Relaxed crystal structures

ThC2 (C2/c), relaxed in r2SCAN:
{"group": "C2/c", "cell": {"a": 6.746, "b": 4.239, "c": 6.753, "beta": 103.21}, "sites": [["Th", "4e", 0, 0.2108, 0.25], ["C", "8f", 0.3008, 0.1327, 0.053]]}

Th2NiC2 (I4/mmm), relaxed in r2SCAN:
{"group": "I4/mmm", "cell": {"a": 3.778, "c": 12.241}, "sites": [["Th", "4e", 0, 0, 0.3545], ["Ni", "2a", 0, 0, 0], ["C", "4e", 0, 0, 0.1557]]}

ThNiC (P42/mmc), relaxed in r2SCAN:
{"group": "P4_2/mmc", "cell": {"a": 3.722, "c": 7.219}, "sites": [["Th", "2e", 0, 0, 0.25], ["Ni", "2b", 0.5, 0.5, 0], ["C", "2c", 0, 0.5, 0]]}

Th2NiC3 (Immm), relaxed in r2SCAN:
{"group": "Immm", "cell": {"a": 3.744, "b": 3.784, "c": 12.918}, "sites": [["Th", "4i", 0, 0, 0.3521], ["Ni", "2a", 0, 0, 0], ["C", "4i", 0, 0, 0.1621], ["C", "2b", 0.5, 0, 0]]}

Th2ReC3 (Immm), relaxed in r2SCAN:
{"group": "Immm", "cell": {"a": 4.019, "b": 3.65, "c": 13.212}, "sites": [["Th", "4i", 0, 0, 0.3543], ["Re", "2a", 0, 0, 0], ["C", "4i", 0, 0, 0.1588], ["C", "2b", 0.5, 0, 0]]}

Th3C (P-3m1), relaxed in r2SCAN:
{"group": "P-3m1", "cell": {"a": 3.625, "c": 9.166}, "sites": [["Th", "2d", "1/3", "2/3", 0.1637], ["Th", "1b", 0, 0, 0.5], ["C", "1a", 0, 0, 0]]}

Th3C (Immm), relaxed in r2SCAN:
{"group": "Immm", "cell": {"a": 3.622, "b": 11.309, "c": 5.246}, "sites": [["Th", "2a", 0, 0, 0], ["Th", "4g", 0, 0.3444, 0], ["C", "2c", 0.5, 0.5, 0]]}

Th7C5 (Immm), relaxed in r2SCAN:
{"group": "Immm", "cell": {"a": 3.724, "b": 26.695, "c": 5.383}, "sites": [["Th", "2a", 0, 0, 0], ["Th", "4g", 0, 0.4304, 0], ["Th", "4g", 0, 0.1389, 0], ["Th", "4g", 0, 0.2931, 0], ["C", "2c", 0.5, 0.5, 0], ["C", "4h", 0, 0.4253, 0.5], ["C", "4h", 0, 0.146, 0.5]]}

Th5C3H4 (Immm), relaxed in r2SCAN:
{"group": "Immm", "cell": {"a": 3.698, "b": 19.656, "c": 5.404}, "sites": [["Th", "2a", 0, 0, 0], ["Th", "4g", 0, 0.4055, 0], ["Th", "4g", 0, 0.19, 0], ["C", "2c", 0.5, 0.5, 0], ["C", "4h", 0, 0.4038, 0.5], ["H", "8l", 0, 0.2928, 0.2247]]}

Th7C3O2 (Immm), relaxed in r2SCAN:
{"group": "Immm", "cell": {"a": 3.709, "b": 26.447, "c": 5.182}, "sites": [["Th", "2a", 0, 0, 0], ["Th", "4g", 0, 0.4292, 0], ["Th", "4g", 0, 0.1421, 0], ["Th", "4g", 0, 0.2929, 0], ["C", "2c", 0.5, 0.5, 0], ["O", "4h", 0, 0.4339, 0.5], ["C", "4h", 0, 0.1417, 0.5]]}

Th2C (Pmmn), relaxed in r2SCAN:
{"group": "Pmmn", "origin": 2, "cell": {"a": 3.658, "b": 5.356, "c": 14.719}, "sites": [["Th", "2a", 0.25, 0.25, 0.0638], ["Th", "2a", 0.25, 0.25, 0.8097], ["Th", "2a", 0.25, 0.25, 0.3145], ["Th", "2a", 0.25, 0.25, 0.5521], ["C", "2b", 0.25, 0.75, 0.0714], ["C", "2b", 0.25, 0.75, 0.8049]]}

ThC (Fm-3m), relaxed in r2SCAN:
{"group": "Fm-3m", "cell": {"a": 5.364}, "sites": [["Th", "4a", 0, 0, 0], ["C", "4b", 0.5, 0.5, 0.5]]}
